Relaxed structures from a DFT study of Mo((CH3)3CN)2 adsorbed on Mo(110)

They can include metastable forms and reference structures, such as a clean host or a free molecule. Learned potentials proposed many of the starting structures, and made any amorphous part.

A slab (C8H18Mo101N2), relaxed in rev-vdW-DF2 with the first 50 atoms held:
129
Lattice="13.6343 0 0 -4.5448 12.8545 0 0 0 25" pbc="T T F"
Mo 0 0 6
Mo 2.727 0 6
Mo 5.454 0 6
Mo 8.181 0 6
Mo 10.907 0 6
Mo -0.909 2.571 6
Mo 1.818 2.571 6
Mo 4.545 2.571 6
Mo 7.272 2.571 6
Mo 9.998 2.571 6
Mo -1.818 5.142 6
Mo 0.909 5.142 6
Mo 3.636 5.142 6
Mo 6.363 5.142 6
Mo 9.089 5.142 6
Mo -2.727 7.713 6
Mo 0 7.713 6
Mo 2.727 7.713 6
Mo 5.454 7.713 6
Mo 8.181 7.713 6
Mo -3.636 10.284 6
Mo -0.909 10.284 6
Mo 1.818 10.284 6
Mo 4.545 10.284 6
Mo 7.272 10.284 6
Mo 0.909 1.286 8.226
Mo 3.636 1.286 8.226
Mo 6.363 1.286 8.226
Mo 9.089 1.286 8.226
Mo 11.816 1.286 8.226
Mo 0 3.856 8.226
Mo 2.727 3.856 8.226
Mo 5.454 3.856 8.226
Mo 8.181 3.856 8.226
Mo 10.907 3.856 8.226
Mo -0.909 6.427 8.226
Mo 1.818 6.427 8.226
Mo 4.545 6.427 8.226
Mo 7.272 6.427 8.226
Mo 9.999 6.427 8.226
Mo -1.818 8.998 8.226
Mo 0.909 8.998 8.226
Mo 3.636 8.998 8.226
Mo 6.363 8.998 8.226
Mo 9.089 8.998 8.226
Mo -2.727 11.569 8.226
Mo 0 11.569 8.226
Mo 2.727 11.569 8.226
Mo 5.454 11.569 8.226
Mo 8.181 11.569 8.226
Mo 7.247 2.544 10.421
Mo 10.004 2.546 10.418
Mo 4.545 2.558 10.44
Mo 0.013 7.723 10.427
Mo 2.725 7.715 10.445
Mo 8.189 7.739 10.43
Mo 6.37 12.851 10.449
Mo 0.009 0.001 10.458
Mo -0.909 2.572 10.464
Mo 1.828 2.577 10.458
Mo 3.659 5.131 10.476
Mo 6.367 5.129 10.48
Mo 11.809 5.147 10.483
Mo 0.907 5.151 10.467
Mo 9.085 5.162 10.479
Mo -2.709 7.701 10.47
Mo 5.442 7.714 10.454
Mo -3.634 10.284 10.458
Mo -0.914 10.279 10.463
Mo 1.816 10.287 10.456
Mo 4.536 10.287 10.45
Mo 7.266 10.291 10.451
Mo 0.904 12.841 10.461
Mo 3.641 12.841 10.452
Mo -1.813 12.852 10.46
Mo 9.149 1.241 12.602
Mo 0.933 1.275 12.599
Mo 3.676 1.324 12.594
Mo 6.381 1.286 12.563
Mo 11.831 1.298 12.603
Mo 8.243 3.732 12.594
Mo 0.081 3.804 12.605
Mo 2.759 3.855 12.589
Mo 1.802 6.425 12.58
Mo -1.832 8.976 12.576
Mo 0.893 8.967 12.583
Mo 3.624 9.003 12.59
Mo 9.068 8.995 12.576
Mo 6.327 9.074 12.595
Mo -2.711 11.581 12.604
Mo -0.006 11.561 12.594
Mo 2.723 11.553 12.599
Mo 5.456 11.582 12.605
Mo 8.2 11.578 12.592
Mo 10.965 3.822 12.663
Mo 5.518 3.919 12.738
Mo -0.935 6.411 12.669
Mo 9.902 6.405 12.723
Mo 4.53 6.468 12.65
Mo 7.216 6.542 12.692
N 11.36 5.463 13.965
N 5.797 5.515 14.19
Mo 7.893 5.068 14.511
H 3.29 6.288 15.199
H -0.245 4.439 15.443
H 3.483 4.519 15.377
C 11.438 5.393 15.445
H 12.027 3.287 15.536
H 9.652 4.164 15.459
C 5.335 5.655 15.636
H 5.257 7.829 15.596
H -0.697 6.958 15.667
H -2.374 7.555 15.694
C 3.817 5.497 15.762
H 9.396 6.007 15.768
C -1.246 4.27 15.88
C 10.022 5.096 15.969
C -1.717 6.734 16.02
H 5.737 3.538 16.055
H 6.831 7.188 16.105
C 5.742 7.031 16.179
C 5.987 4.529 16.463
H 7.1 4.607 16.549
H 3.521 5.579 16.82
H -1.139 4.245 16.976
H 9.991 4.906 17.052
H -1.705 6.701 17.12
H 5.442 7.131 17.234
H 5.648 4.579 17.509

A slab (C8H18Mo101N2), relaxed in rev-vdW-DF2 with the first 50 atoms held:
129
Lattice="13.6343 0 0 -4.5448 12.8545 0 0 0 25" pbc="T T F"
Mo 0 0 6
Mo 2.727 0 6
Mo 5.454 0 6
Mo 8.181 0 6
Mo 10.907 0 6
Mo -0.909 2.571 6
Mo 1.818 2.571 6
Mo 4.545 2.571 6
Mo 7.272 2.571 6
Mo 9.998 2.571 6
Mo -1.818 5.142 6
Mo 0.909 5.142 6
Mo 3.636 5.142 6
Mo 6.363 5.142 6
Mo 9.089 5.142 6
Mo -2.727 7.713 6
Mo 0 7.713 6
Mo 2.727 7.713 6
Mo 5.454 7.713 6
Mo 8.181 7.713 6
Mo -3.636 10.284 6
Mo -0.909 10.284 6
Mo 1.818 10.284 6
Mo 4.545 10.284 6
Mo 7.272 10.284 6
Mo 0.909 1.286 8.226
Mo 3.636 1.286 8.226
Mo 6.363 1.286 8.226
Mo 9.089 1.286 8.226
Mo 11.816 1.286 8.226
Mo 0 3.856 8.226
Mo 2.727 3.856 8.226
Mo 5.454 3.856 8.226
Mo 8.181 3.856 8.226
Mo 10.907 3.856 8.226
Mo -0.909 6.427 8.226
Mo 1.818 6.427 8.226
Mo 4.545 6.427 8.226
Mo 7.272 6.427 8.226
Mo 9.999 6.427 8.226
Mo -1.818 8.998 8.226
Mo 0.909 8.998 8.226
Mo 3.636 8.998 8.226
Mo 6.363 8.998 8.226
Mo 9.089 8.998 8.226
Mo -2.727 11.569 8.226
Mo 0 11.569 8.226
Mo 2.727 11.569 8.226
Mo 5.454 11.569 8.226
Mo 8.181 11.569 8.226
Mo -0.901 2.57 10.45
Mo 1.821 2.552 10.43
Mo 4.523 2.553 10.436
Mo 7.269 2.552 10.438
Mo -2.72 7.719 10.441
Mo -0.012 7.717 10.441
Mo 5.471 7.718 10.444
Mo 8.203 7.727 10.437
Mo 9.999 2.574 10.461
Mo -1.821 5.149 10.452
Mo 0.919 5.137 10.463
Mo 3.639 5.137 10.486
Mo 6.373 5.148 10.469
Mo 9.09 5.148 10.482
Mo 2.736 7.709 10.47
Mo -3.633 10.29 10.462
Mo -0.913 10.285 10.459
Mo 1.815 10.28 10.453
Mo 4.541 10.281 10.455
Mo 7.266 10.288 10.456
Mo -1.819 12.844 10.459
Mo 0.914 12.844 10.46
Mo 3.641 12.852 10.45
Mo 6.364 12.853 10.459
Mo 9.089 12.851 10.458
Mo 0.94 1.304 12.586
Mo 3.656 1.322 12.574
Mo 6.41 1.255 12.601
Mo 9.101 1.3 12.611
Mo 11.842 1.265 12.6
Mo 0.01 3.848 12.573
Mo 5.524 3.799 12.631
Mo 10.992 3.79 12.598
Mo -0.937 6.423 12.572
Mo 1.744 6.483 12.643
Mo -1.832 8.976 12.59
Mo 0.899 9.005 12.589
Mo 3.623 9.006 12.591
Mo 6.324 8.997 12.589
Mo 9.079 9.008 12.562
Mo -2.719 11.576 12.598
Mo -0.001 11.563 12.595
Mo 2.734 11.571 12.598
Mo 5.459 11.578 12.601
Mo 8.187 11.576 12.601
Mo 8.265 3.817 12.714
Mo 2.755 3.899 12.672
Mo 9.944 6.371 12.656
Mo 7.243 6.508 12.665
Mo 4.526 6.387 12.758
N 2.997 5.55 13.993
N 8.462 5.403 14.143
Mo 6.365 5.08 14.498
H 11.071 5.857 15.077
H 10.668 4.105 15.175
H 4.657 4.212 15.432
H 0.922 4.669 15.541
C 2.929 5.503 15.474
H 2.21 3.437 15.572
C 10.47 5.103 15.618
C 8.979 5.44 15.571
H 9.32 7.59 15.592
H 1.525 7.156 15.671
H 3.235 7.651 15.699
C 1.924 4.438 15.937
H 4.984 6.033 15.866
H 8.354 3.372 15.966
C 4.327 5.134 15.998
C 2.528 6.875 16.032
H 7.688 7.124 16.115
C 8.752 6.837 16.162
C 8.242 4.374 16.407
H 7.155 4.584 16.557
H 10.827 5.078 16.66
H 1.869 4.409 17.036
H 4.339 4.87 17.066
H 2.51 6.854 17.133
H 9.079 6.868 17.213
H 8.642 4.358 17.432

A slab (C8H18Mo101N2), relaxed in rev-vdW-DF2 with the first 50 atoms held:
129
Lattice="13.6343 0 0 -4.5448 12.8545 0 0 0 25" pbc="T T F"
Mo 0 0 6
Mo 2.727 0 6
Mo 5.454 0 6
Mo 8.181 0 6
Mo 10.907 0 6
Mo -0.909 2.571 6
Mo 1.818 2.571 6
Mo 4.545 2.571 6
Mo 7.272 2.571 6
Mo 9.998 2.571 6
Mo -1.818 5.142 6
Mo 0.909 5.142 6
Mo 3.636 5.142 6
Mo 6.363 5.142 6
Mo 9.089 5.142 6
Mo -2.727 7.713 6
Mo 0 7.713 6
Mo 2.727 7.713 6
Mo 5.454 7.713 6
Mo 8.181 7.713 6
Mo -3.636 10.284 6
Mo -0.909 10.284 6
Mo 1.818 10.284 6
Mo 4.545 10.284 6
Mo 7.272 10.284 6
Mo 0.909 1.286 8.226
Mo 3.636 1.286 8.226
Mo 6.363 1.286 8.226
Mo 9.089 1.286 8.226
Mo 11.816 1.286 8.226
Mo 0 3.856 8.226
Mo 2.727 3.856 8.226
Mo 5.454 3.856 8.226
Mo 8.181 3.856 8.226
Mo 10.907 3.856 8.226
Mo -0.909 6.427 8.226
Mo 1.818 6.427 8.226
Mo 4.545 6.427 8.226
Mo 7.272 6.427 8.226
Mo 9.999 6.427 8.226
Mo -1.818 8.998 8.226
Mo 0.909 8.998 8.226
Mo 3.636 8.998 8.226
Mo 6.363 8.998 8.226
Mo 9.089 8.998 8.226
Mo -2.727 11.569 8.226
Mo 0 11.569 8.226
Mo 2.727 11.569 8.226
Mo 5.454 11.569 8.226
Mo 8.181 11.569 8.226
Mo 4.538 2.546 10.435
Mo 3.639 5.122 10.447
Mo 9.106 5.154 10.434
Mo 8.189 7.739 10.438
Mo 1.812 10.294 10.441
Mo 7.29 10.288 10.429
Mo 0.905 12.843 10.438
Mo 0.002 0.002 10.457
Mo 8.175 0.003 10.46
Mo -0.907 2.57 10.457
Mo 1.812 2.575 10.457
Mo 7.265 2.568 10.478
Mo 9.994 2.57 10.462
Mo -1.814 5.137 10.451
Mo 0.912 5.146 10.455
Mo 6.362 5.129 10.471
Mo -2.715 7.713 10.46
Mo 0.003 7.715 10.453
Mo 2.734 7.705 10.471
Mo 5.459 7.712 10.485
Mo -3.627 10.288 10.46
Mo -0.911 10.286 10.459
Mo 4.552 10.276 10.465
Mo 6.362 12.849 10.452
Mo -1.824 12.85 10.461
Mo 9.178 1.224 12.627
Mo 0.902 1.277 12.601
Mo 3.62 1.29 12.558
Mo 6.393 1.345 12.64
Mo 11.84 1.271 12.595
Mo -0.005 3.848 12.6
Mo 10.9 3.844 12.606
Mo 2.715 3.892 12.593
Mo -0.907 6.421 12.598
Mo 1.808 6.436 12.59
Mo 7.349 6.383 12.634
Mo 10.041 6.397 12.597
Mo -1.813 9.002 12.596
Mo 0.9 9.005 12.589
Mo 3.56 9.047 12.644
Mo 9.064 8.97 12.576
Mo 8.173 11.533 12.586
Mo -2.731 11.558 12.598
Mo 0.017 11.586 12.586
Mo 2.719 11.598 12.582
Mo 5.463 11.558 12.574
Mo 5.371 3.847 12.672
Mo 8.246 3.804 12.696
Mo 6.333 8.957 12.673
Mo 4.581 6.456 12.757
N 4.857 8.177 13.994
N 6.847 3.06 14.136
Mo 6.416 5.136 14.503
H 8.28 0.826 14.863
H 5.767 0.774 15.336
H 9.233 2.303 15.309
H 6.659 7.033 15.442
C 7.069 2.514 15.539
C 4.881 8.255 15.475
H 5.037 10.423 15.547
C 8.357 1.686 15.569
H 6.614 9.591 15.573
H 2.939 7.286 15.699
H 2.87 9.064 15.67
H 5.032 6.138 15.838
H 4.935 2.249 15.884
C 5.574 9.544 15.939
C 5.867 1.67 15.972
C 5.672 7.044 15.995
C 3.453 8.202 16.032
H 7.993 4.424 16.153
C 7.246 3.685 16.527
H 8.522 1.248 16.566
H 6.283 4.176 16.772
H 5.987 1.339 17.016
H 5.586 9.603 17.039
H 5.911 7.103 17.068
H 3.467 8.226 17.133
H 7.646 3.327 17.488

A slab (C8H18Mo101N2), relaxed in rev-vdW-DF2 with the first 50 atoms held:
129
Lattice="13.6343 0 0 -4.5448 12.8545 0 0 0 25" pbc="T T F"
Mo 0 0 6
Mo 2.727 0 6
Mo 5.454 0 6
Mo 8.181 0 6
Mo 10.907 0 6
Mo -0.909 2.571 6
Mo 1.818 2.571 6
Mo 4.545 2.571 6
Mo 7.272 2.571 6
Mo 9.998 2.571 6
Mo -1.818 5.142 6
Mo 0.909 5.142 6
Mo 3.636 5.142 6
Mo 6.363 5.142 6
Mo 9.089 5.142 6
Mo -2.727 7.713 6
Mo 0 7.713 6
Mo 2.727 7.713 6
Mo 5.454 7.713 6
Mo 8.181 7.713 6
Mo -3.636 10.284 6
Mo -0.909 10.284 6
Mo 1.818 10.284 6
Mo 4.545 10.284 6
Mo 7.272 10.284 6
Mo 0.909 1.286 8.226
Mo 3.636 1.286 8.226
Mo 6.363 1.286 8.226
Mo 9.089 1.286 8.226
Mo 11.816 1.286 8.226
Mo 0 3.856 8.226
Mo 2.727 3.856 8.226
Mo 5.454 3.856 8.226
Mo 8.181 3.856 8.226
Mo 10.907 3.856 8.226
Mo -0.909 6.427 8.226
Mo 1.818 6.427 8.226
Mo 4.545 6.427 8.226
Mo 7.272 6.427 8.226
Mo 9.999 6.427 8.226
Mo -1.818 8.998 8.226
Mo 0.909 8.998 8.226
Mo 3.636 8.998 8.226
Mo 6.363 8.998 8.226
Mo 9.089 8.998 8.226
Mo -2.727 11.569 8.226
Mo 0 11.569 8.226
Mo 2.727 11.569 8.226
Mo 5.454 11.569 8.226
Mo 8.181 11.569 8.226
Mo 4.541 2.542 10.427
Mo 0.887 5.14 10.432
Mo 9.103 5.159 10.438
Mo 8.193 7.725 10.43
Mo 4.546 10.299 10.43
Mo 0.911 12.843 10.443
Mo 8.177 0.006 10.468
Mo 10.908 0.004 10.453
Mo 13.633 -0.001 10.459
Mo 1.81 2.576 10.456
Mo 7.265 2.57 10.48
Mo 9.988 2.575 10.471
Mo 12.722 2.569 10.456
Mo 3.622 5.133 10.463
Mo 6.377 5.128 10.457
Mo 11.813 5.139 10.454
Mo -2.716 7.716 10.458
Mo 0.007 7.706 10.468
Mo 2.731 7.712 10.477
Mo 5.458 7.722 10.46
Mo -3.633 10.288 10.458
Mo -0.907 10.286 10.457
Mo 1.831 10.288 10.468
Mo 7.269 10.284 10.454
Mo -1.825 12.849 10.457
Mo 9.169 1.222 12.629
Mo 0.896 1.284 12.598
Mo 3.622 1.277 12.562
Mo 6.388 1.345 12.649
Mo 11.833 1.28 12.601
Mo -0.002 3.878 12.589
Mo 2.683 3.859 12.574
Mo 10.888 3.857 12.602
Mo -0.886 6.428 12.6
Mo 7.274 6.421 12.643
Mo 10.01 6.414 12.589
Mo -1.827 9.013 12.603
Mo 6.352 9.009 12.585
Mo 9.088 8.974 12.571
Mo 0.832 9.059 12.591
Mo 5.445 11.537 12.582
Mo -2.734 11.568 12.603
Mo 0.008 11.598 12.594
Mo 2.724 11.575 12.586
Mo 8.181 11.568 12.595
Mo 5.363 3.822 12.663
Mo 8.229 3.834 12.698
Mo 4.579 6.397 12.676
Mo 1.822 6.463 12.682
Mo 3.63 8.976 12.672
N 3.262 7.342 13.988
N 6.849 3.118 14.155
Mo 6.236 5.168 14.493
H 8.226 0.844 14.885
H 9.238 2.296 15.279
H 5.725 0.889 15.404
H 5.465 7.022 15.468
C 3.309 7.359 15.476
C 8.348 1.714 15.572
C 7.088 2.588 15.553
H 4.323 9.291 15.593
H 4.391 5.493 15.671
H 1.956 5.658 15.68
H 1.154 7.248 15.738
H 2.544 9.386 15.657
C 4.551 6.567 15.943
C 5.87 1.789 16.026
H 4.954 2.395 15.951
C 2.052 6.692 16.049
C 3.417 8.801 15.987
H 8.122 4.447 16.124
C 7.33 3.774 16.507
H 8.524 1.291 16.574
H 6.397 4.345 16.714
H 4.687 6.623 17.034
H 6.002 1.466 17.071
H 3.455 8.824 17.087
H 2.084 6.673 17.151
H 7.658 3.419 17.496
